Relaxed structures from a DFT study of Y in place of Hf at the 180° domain wall on (100) in polar orthorhombic (Pca21) HfO2

They can include metastable forms and reference structures, such as a clean host or a free molecule. Learned potentials proposed many of the starting structures, and made any amorphous part.

The defect with the wall at one place (Hf63O128Y, charge -1), relaxed in r2SCAN+rVV10:
192
Lattice="5.0433 5.0175 0 -5.0433 5.0175 0 -0.0796 -0.0986 41.7542" pbc="T T T"
Hf -4.947 4.925 0.161
Hf 0.096 4.925 0.161
O -2.795 5.772 0.605
O 2.248 5.772 0.605
O -1.245 3.401 1.253
O -1.245 8.418 1.253
O 1.275 3.592 1.357
O 1.275 8.61 1.357
O -0.477 0.783 1.937
O -0.477 5.801 1.938
Hf -2.412 4.884 2.43
Hf 2.631 4.885 2.43
Hf 0.062 2.562 2.768
Hf 0.061 7.58 2.768
O -3.09 6.622 3.23
O 1.954 6.622 3.23
O -1.176 3.941 3.842
O 3.867 3.94 3.842
O -3.704 3.922 3.966
O 1.339 3.922 3.966
O -0.601 1.584 4.513
O -0.601 6.601 4.513
Hf -2.448 2.56 5.032
Hf -2.448 7.577 5.032
Hf 0.076 4.886 5.378
Hf 0.076 9.904 5.378
O -3.125 5.864 5.865
O 1.918 5.863 5.865
O -1.188 3.513 6.43
O -1.188 8.53 6.429
O 1.334 3.521 6.577
O 1.334 8.538 6.577
O -0.609 0.849 7.119
O -0.609 5.866 7.119
Hf -2.451 4.89 7.648
Hf 2.592 4.89 7.648
Hf 0.068 2.559 7.99
Hf 0.068 7.577 7.989
O -3.134 6.602 8.48
O 1.91 6.603 8.48
O -1.192 3.935 9.034
O 3.852 3.935 9.033
O -3.714 3.93 9.185
O 1.329 3.93 9.186
O -0.617 1.584 9.726
O -0.617 6.601 9.725
Hf -2.456 2.564 10.262
Hf -2.456 7.581 10.262
Hf 0.066 4.894 10.604
Hf 0.066 9.912 10.603
O -3.138 5.869 11.09
O 1.905 5.869 11.088
O -1.195 3.521 11.643
O -1.195 8.54 11.639
O 1.325 3.525 11.796
O 1.326 8.543 11.793
O -0.619 0.859 12.335
O -0.619 5.875 12.333
Hf -2.46 4.894 12.877
Hf 2.584 4.894 12.876
Hf 0.064 2.564 13.22
Hf 0.064 7.58 13.217
O -3.139 6.61 13.697
O 1.908 6.612 13.695
O 3.847 3.938 14.242
O -1.197 3.939 14.256
O -3.721 3.941 14.397
O 1.321 3.937 14.404
O -0.616 6.598 14.945
O -0.618 1.589 14.953
Hf -2.462 2.569 15.486
Hf 2.585 2.573 15.488
Hf -4.977 4.904 15.835
Hf 0.064 4.896 15.841
O -3.132 5.876 16.311
O 1.91 5.864 16.299
O -1.188 8.547 16.835
O -1.201 3.521 16.875
O 1.328 3.518 17.011
O 1.325 8.534 16.979
O -0.579 0.838 17.604
O -0.607 5.869 17.578
Hf -2.482 4.893 18.101
Hf 2.587 4.873 18.095
Hf 0.107 7.57 18.433
Hf 0.054 2.594 18.472
O 1.985 6.615 18.892
O -3.138 6.605 18.967
O 3.791 3.826 19.419
O -3.693 3.912 19.54
O -1.217 4.008 19.495
O 1.298 3.987 19.611
O -0.534 1.8 20.253
O -0.386 6.689 20.274
Hf -2.462 2.558 20.701
Hf -2.423 7.578 20.715
Y -4.984 4.901 21.013
Hf 0.044 4.864 21.051
O 2.347 5.71 21.443
O -2.536 5.741 21.486
O 1.23 3.315 22.157
O -1.273 3.594 22.213
O 1.28 8.291 22.233
O -1.32 8.572 22.267
O 0.298 5.711 22.929
O 0.41 0.733 23.014
Hf 2.363 4.845 23.306
Hf -2.661 4.856 23.321
Hf -0.095 2.528 23.655
Hf -0.097 7.558 23.655
O 3.021 6.596 24.115
O -2.024 6.598 24.166
O -3.883 3.923 24.785
O 1.16 3.92 24.752
O -1.367 3.889 24.886
O 3.679 3.899 24.887
O 0.529 1.609 25.501
O 0.556 6.589 25.454
Hf -2.634 2.532 25.911
Hf 2.41 2.534 25.918
Hf -0.111 4.86 26.258
Hf -0.107 9.883 26.258
O -1.956 5.841 26.797
O 3.079 5.837 26.787
O 1.155 3.504 27.355
O 1.158 8.508 27.357
O -1.369 3.493 27.498
O -1.368 8.514 27.5
O 0.566 0.815 28.065
O 0.563 5.839 28.055
Hf -2.631 4.867 28.53
Hf 2.411 4.872 28.528
Hf -0.105 2.54 28.87
Hf -0.105 7.558 28.872
O -1.951 6.578 29.414
O 3.093 6.579 29.411
O -3.89 3.909 29.961
O 1.153 3.909 29.958
O -1.369 3.913 30.108
O 3.673 3.914 30.108
O 0.569 1.568 30.665
O 0.572 6.583 30.663
Hf -2.63 2.539 31.144
Hf 2.412 2.539 31.143
Hf -0.108 4.869 31.485
Hf -0.108 9.887 31.485
O 3.094 5.85 32.024
O -1.949 5.85 32.024
O 1.151 3.504 32.566
O 1.151 8.521 32.566
O -1.372 3.498 32.716
O -1.372 8.516 32.716
O 0.568 0.83 33.272
O 0.568 5.848 33.272
Hf -2.632 4.874 33.757
Hf 2.411 4.874 33.757
Hf -0.112 2.544 34.099
Hf -0.113 7.561 34.099
O -1.955 6.585 34.631
O 3.088 6.585 34.631
O -3.897 3.913 35.174
O 1.146 3.913 35.173
O -1.375 3.921 35.32
O 3.668 3.921 35.321
O 0.561 1.571 35.886
O 0.562 6.588 35.886
Hf -2.639 2.547 36.369
Hf 2.404 2.547 36.369
Hf -0.115 4.874 36.715
Hf -0.115 9.891 36.715
O -1.962 5.85 37.237
O 3.081 5.85 37.237
O 1.141 3.511 37.785
O 1.141 8.529 37.784
O -1.387 3.493 37.908
O -1.387 8.51 37.908
O 0.527 0.811 38.52
O 0.526 5.829 38.52
Hf -2.625 4.872 38.978
Hf 2.419 4.872 38.978
Hf -0.151 2.55 39.317
Hf -0.151 7.567 39.317
O -2.085 6.65 39.813
O 2.959 6.65 39.813
O -3.838 3.842 40.393
O 1.205 3.842 40.393
O -1.318 4.033 40.497
O 3.725 4.033 40.497
O 0.234 1.662 41.145
O 0.234 6.68 41.145
Hf -2.659 2.51 41.586
Hf 2.384 2.509 41.586

The defect with the wall at one place (Hf63O128Y, charge -1), relaxed in r2SCAN+rVV10:
192
Lattice="5.0433 5.0175 0 -5.0433 5.0175 0 -0.0796 -0.0986 41.7542" pbc="T T T"
Hf -4.946 4.927 0.161
Hf 0.097 4.927 0.161
O -2.795 5.774 0.606
O 2.248 5.774 0.606
O -1.244 3.401 1.252
O -1.244 8.419 1.252
O 1.276 3.594 1.357
O 1.276 8.611 1.357
O -0.477 0.784 1.937
O -0.477 5.802 1.937
Hf -2.41 4.884 2.43
Hf 2.634 4.884 2.43
Hf 0.064 2.562 2.769
Hf 0.064 7.579 2.769
O -3.088 6.621 3.231
O 1.956 6.621 3.231
O -1.173 3.939 3.842
O 3.87 3.939 3.842
O -3.701 3.921 3.967
O 1.342 3.921 3.967
O -0.597 1.581 4.514
O -0.597 6.599 4.514
Hf -2.444 2.557 5.033
Hf -2.444 7.575 5.033
Hf 0.081 4.884 5.38
Hf 0.081 9.901 5.379
O -3.12 5.86 5.867
O 1.923 5.86 5.867
O -1.183 3.509 6.43
O -1.183 8.527 6.43
O 1.339 3.517 6.579
O 1.339 8.535 6.579
O -0.603 0.844 7.121
O -0.604 5.862 7.121
Hf -2.444 4.884 7.649
Hf 2.599 4.884 7.649
Hf 0.076 2.554 7.992
Hf 0.076 7.571 7.991
O -3.127 6.596 8.482
O 1.917 6.596 8.482
O -1.184 3.929 9.036
O 3.86 3.928 9.034
O -3.706 3.923 9.188
O 1.338 3.923 9.188
O -0.608 1.576 9.728
O -0.608 6.593 9.727
Hf -2.447 2.556 10.265
Hf -2.447 7.573 10.264
Hf 0.075 4.887 10.606
Hf 0.076 9.905 10.606
O -3.128 5.861 11.093
O 1.914 5.861 11.092
O -1.184 3.512 11.645
O -1.184 8.53 11.64
O 1.337 3.517 11.799
O 1.337 8.535 11.797
O -0.609 0.849 12.336
O -0.609 5.865 12.335
Hf -2.448 4.883 12.88
Hf 2.596 4.883 12.88
Hf 0.076 2.553 13.223
Hf 0.076 7.569 13.22
O -3.129 6.596 13.702
O 1.917 6.598 13.701
O 3.861 3.926 14.244
O -1.184 3.928 14.259
O -3.706 3.926 14.404
O 1.336 3.923 14.411
O -0.608 1.575 14.95
O -0.607 6.585 14.944
Hf -2.448 2.556 15.493
Hf -2.444 7.575 15.493
Hf -4.963 4.892 15.837
Hf 0.078 4.886 15.843
O -3.124 5.864 16.318
O 1.918 5.857 16.308
O -1.173 8.531 16.837
O -1.183 3.505 16.879
O 1.345 3.512 17.025
O 1.338 8.522 16.997
O -0.588 0.84 17.581
O -0.609 5.866 17.565
Hf -2.458 4.878 18.109
Hf 2.607 4.864 18.102
Hf 0.105 7.555 18.442
Hf 0.073 2.572 18.475
O 1.93 6.557 18.933
O -3.15 6.568 18.974
O 3.832 3.848 19.424
O -1.169 4.013 19.502
O -3.655 3.865 19.565
O 1.342 3.923 19.649
O -0.633 1.713 20.188
O -0.513 6.629 20.248
Hf -2.44 2.566 20.712
Hf -2.4 7.579 20.734
Y -4.94 4.908 21.042
Hf 0.101 4.879 21.074
O 2.011 5.811 21.544
O -2.911 5.836 21.58
O -1.168 3.526 22.141
O 1.334 3.475 22.243
O -1.214 8.474 22.212
O 1.381 8.466 22.287
O -0.42 5.775 22.949
O -0.52 0.814 23.034
Hf -2.415 4.878 23.325
Hf 2.607 4.891 23.336
Hf 0.13 2.571 23.674
Hf 0.109 7.59 23.659
O -2.783 6.721 24.092
O 2.196 6.715 24.101
O -1.274 3.777 24.828
O 3.763 3.807 24.845
O -3.797 4.13 24.825
O 1.251 4.129 24.833
O 0.288 1.731 25.595
O 0.22 6.74 25.585
Hf -2.693 2.57 25.932
Hf 2.378 2.568 25.939
Hf -0.115 4.887 26.268
Hf 4.934 4.901 26.26
O -2.076 5.806 26.728
O 2.978 5.824 26.725
O 1.158 3.492 27.387
O 1.149 8.509 27.382
O -1.372 3.529 27.494
O -1.37 8.553 27.499
O 0.519 0.808 28.084
O 0.523 5.829 28.074
Hf -2.65 4.881 28.529
Hf 2.397 4.884 28.527
Hf -0.118 2.559 28.868
Hf -0.12 7.577 28.87
O -1.978 6.603 29.387
O 3.066 6.604 29.389
O -3.9 3.925 29.966
O 1.145 3.928 29.965
O -1.379 3.926 30.106
O 3.664 3.926 30.107
O 0.553 1.586 30.665
O 0.552 6.602 30.663
Hf -2.642 2.552 31.14
Hf 2.401 2.552 31.14
Hf -0.115 4.881 31.484
Hf -0.116 9.899 31.484
O -1.963 5.86 32.014
O 3.081 5.86 32.015
O 1.144 3.513 32.566
O 1.144 8.53 32.566
O -1.379 3.509 32.713
O -1.379 8.527 32.714
O 0.559 0.839 33.271
O 0.56 5.857 33.27
Hf -2.639 4.884 33.754
Hf 2.404 4.884 33.755
Hf -0.118 2.555 34.098
Hf -0.118 7.572 34.098
O -1.961 6.595 34.627
O 3.082 6.595 34.627
O -3.901 3.922 35.172
O 1.142 3.922 35.172
O -1.38 3.93 35.318
O 3.664 3.93 35.319
O 0.556 1.579 35.884
O 0.556 6.597 35.884
Hf -2.643 2.555 36.367
Hf 2.4 2.555 36.367
Hf -0.118 4.881 36.714
Hf -0.118 9.899 36.714
O -1.965 5.857 37.235
O 3.078 5.857 37.235
O 1.139 3.518 37.783
O 1.139 8.535 37.783
O -1.389 3.499 37.906
O -1.389 8.517 37.906
O 0.525 0.817 38.519
O 0.525 5.835 38.519
Hf -2.626 4.877 38.977
Hf 2.417 4.877 38.977
Hf -0.152 2.555 39.316
Hf -0.152 7.572 39.316
O -2.085 6.654 39.812
O 2.958 6.654 39.812
O -3.838 3.846 40.392
O 1.205 3.846 40.392
O -1.319 4.037 40.497
O 3.725 4.037 40.497
O 0.234 1.665 41.144
O 0.234 6.682 41.144
Hf -2.659 2.512 41.586
Hf 2.384 2.512 41.586

The defect with the wall at one place (Hf63O128Y, charge -1), relaxed in r2SCAN+rVV10:
192
Lattice="5.0433 5.0175 0 -5.0433 5.0175 0 -0.0796 -0.0986 41.7542" pbc="T T T"
Hf -4.948 4.925 0.161
Hf 0.095 4.925 0.161
O -2.796 5.772 0.606
O 2.247 5.772 0.605
O -1.245 3.399 1.252
O -1.245 8.417 1.252
O 1.275 3.591 1.357
O 1.275 8.609 1.357
O -0.477 0.782 1.937
O -0.477 5.8 1.938
Hf -2.41 4.882 2.43
Hf 2.633 4.882 2.43
Hf 0.064 2.56 2.769
Hf 0.063 7.577 2.769
O -3.088 6.619 3.231
O 1.956 6.619 3.231
O -1.174 3.938 3.842
O 3.87 3.938 3.842
O -3.701 3.919 3.967
O 1.342 3.919 3.967
O -0.598 1.58 4.514
O -0.598 6.598 4.514
Hf -2.444 2.556 5.033
Hf -2.444 7.574 5.033
Hf 0.081 4.883 5.379
Hf 0.081 9.9 5.379
O -3.12 5.859 5.867
O 1.923 5.859 5.867
O -1.182 3.508 6.43
O -1.182 8.526 6.429
O 1.34 3.517 6.579
O 1.34 8.534 6.579
O -0.603 0.844 7.121
O -0.603 5.861 7.12
Hf -2.444 4.884 7.649
Hf 2.6 4.884 7.649
Hf 0.076 2.553 7.991
Hf 0.076 7.571 7.991
O -3.126 6.596 8.482
O 1.918 6.596 8.482
O -1.183 3.929 9.035
O 3.86 3.929 9.034
O -3.705 3.923 9.188
O 1.338 3.922 9.188
O -0.608 1.576 9.727
O -0.607 6.593 9.727
Hf -2.446 2.557 10.265
Hf -2.446 7.574 10.264
Hf 0.077 4.887 10.606
Hf 0.077 9.905 10.605
O -3.128 5.862 11.093
O 1.916 5.862 11.092
O -1.183 3.513 11.645
O -1.182 8.531 11.64
O 1.338 3.519 11.8
O 1.338 8.536 11.797
O -0.608 0.851 12.336
O -0.609 5.867 12.335
Hf -2.446 4.885 12.88
Hf 2.598 4.885 12.88
Hf 0.078 2.554 13.223
Hf 0.078 7.571 13.22
O -3.128 6.597 13.703
O 1.918 6.599 13.701
O 3.862 3.927 14.244
O -1.181 3.93 14.258
O -3.704 3.927 14.405
O 1.339 3.924 14.413
O -0.609 1.576 14.948
O -0.606 6.586 14.943
Hf -2.446 2.558 15.493
Hf -2.441 7.577 15.494
Hf -4.962 4.894 15.837
Hf 0.08 4.888 15.843
O -3.126 5.869 16.321
O 1.917 5.862 16.311
O -1.17 8.533 16.838
O -1.18 3.507 16.878
O 1.349 3.517 17.029
O 1.342 8.527 17.002
O -0.592 0.846 17.576
O -0.613 5.871 17.561
Hf -2.455 4.881 18.111
Hf 2.61 4.868 18.105
Hf 0.104 7.557 18.443
Hf 0.074 2.575 18.474
O 1.919 6.552 18.94
O -3.156 6.563 18.983
O 3.836 3.855 19.425
O -1.164 4.015 19.498
O -3.649 3.862 19.576
O 1.345 3.922 19.66
O -0.649 1.7 20.17
O -0.532 6.626 20.234
Hf -2.435 2.565 20.716
Hf -2.402 7.583 20.736
Y -4.936 4.91 21.044
Hf 0.1 4.891 21.077
O 1.979 5.839 21.569
O -2.938 5.87 21.612
O -1.16 3.525 22.13
O -1.205 8.459 22.216
O 1.34 3.501 22.271
O 1.399 8.49 22.323
O -0.49 5.815 22.911
O -0.618 0.87 22.958
Hf -2.403 4.88 23.337
Hf 2.618 4.881 23.343
Hf 0.102 2.566 23.688
Hf 0.105 7.588 23.686
O -3.077 6.618 24.201
O 1.964 6.607 24.222
O -1.173 3.9 24.777
O 3.867 3.915 24.798
O -3.697 3.953 24.886
O 1.348 3.951 24.886
O -0.472 1.645 25.591
O -0.493 6.644 25.561
Hf -2.434 2.538 25.946
Hf -2.438 7.559 25.944
Hf -4.927 4.869 26.277
Hf 0.119 4.868 26.277
O -2.807 5.72 26.702
O 2.237 5.719 26.707
O 1.248 3.302 27.442
O -1.276 3.646 27.446
O 1.247 8.317 27.441
O -1.277 8.656 27.45
O 0.256 0.692 28.195
O 0.252 5.713 28.187
Hf -2.679 4.86 28.551
Hf 2.367 4.857 28.553
Hf -0.116 2.54 28.877
Hf -0.114 7.558 28.88
O -2.072 6.635 29.337
O 2.971 6.635 29.334
O -3.893 3.942 29.996
O 1.149 3.942 29.994
O -1.375 3.9 30.106
O 3.669 3.9 30.108
O 0.517 1.605 30.688
O 0.52 6.62 30.687
Hf -2.651 2.549 31.143
Hf 2.391 2.549 31.143
Hf -0.122 4.874 31.485
Hf -0.122 9.892 31.485
O -1.981 5.846 31.997
O 3.061 5.845 31.997
O 1.141 3.505 32.576
O 1.141 8.522 32.576
O -1.383 3.506 32.715
O -1.383 8.523 32.715
O 0.548 0.83 33.275
O 0.547 5.848 33.275
Hf -2.645 4.879 33.755
Hf 2.398 4.879 33.755
Hf -0.121 2.551 34.099
Hf -0.121 7.569 34.099
O -1.97 6.592 34.622
O 3.074 6.592 34.622
O -3.904 3.92 35.176
O 1.14 3.92 35.176
O -1.383 3.926 35.319
O 3.66 3.926 35.319
O 0.551 1.577 35.886
O 0.551 6.595 35.886
Hf -2.646 2.551 36.367
Hf 2.397 2.551 36.367
Hf -0.121 4.877 36.715
Hf -0.121 9.894 36.714
O -1.969 5.853 37.234
O 3.074 5.853 37.234
O 1.137 3.514 37.784
O 1.137 8.531 37.784
O -1.391 3.496 37.907
O -1.391 8.513 37.907
O 0.522 0.813 38.519
O 0.522 5.831 38.52
Hf -2.629 4.874 38.977
Hf 2.415 4.874 38.977
Hf -0.154 2.552 39.317
Hf -0.154 7.569 39.317
O -2.087 6.651 39.812
O 2.956 6.651 39.812
O -3.84 3.843 40.393
O 1.204 3.843 40.393
O -1.32 4.034 40.497
O 3.723 4.034 40.497
O 0.232 1.662 41.144
O 0.232 6.68 41.144
Hf -2.66 2.509 41.586
Hf 2.383 2.509 41.586
